Relaxed crystal structures

Sn2O3 (R3m), relaxed in HSE06:
{"group": "R3m", "cell": {"a": 5.797, "c": 7.134}, "sites": [["Sn", "3a", 0, 0, 0], ["Sn", "3a", 0, 0, 0.4331], ["O", "9b", 0.1526, 0.8474, 0.2235]]}

GaO (Pnnm), relaxed in HSE06:
{"group": "Pnnm", "cell": {"a": 4.867, "b": 8.303, "c": 3.085}, "sites": [["Ga", "4g", 0.0379, 0.1457, 0], ["O", "4g", 0.7119, 0.2718, 0]]}

SnO2 (Fm-3m), relaxed in HSE06:
{"group": "Fm-3m", "cell": {"a": 5.047}, "sites": [["Sn", "4a", 0, 0, 0], ["O", "8c", 0.25, 0.25, 0.25]]}
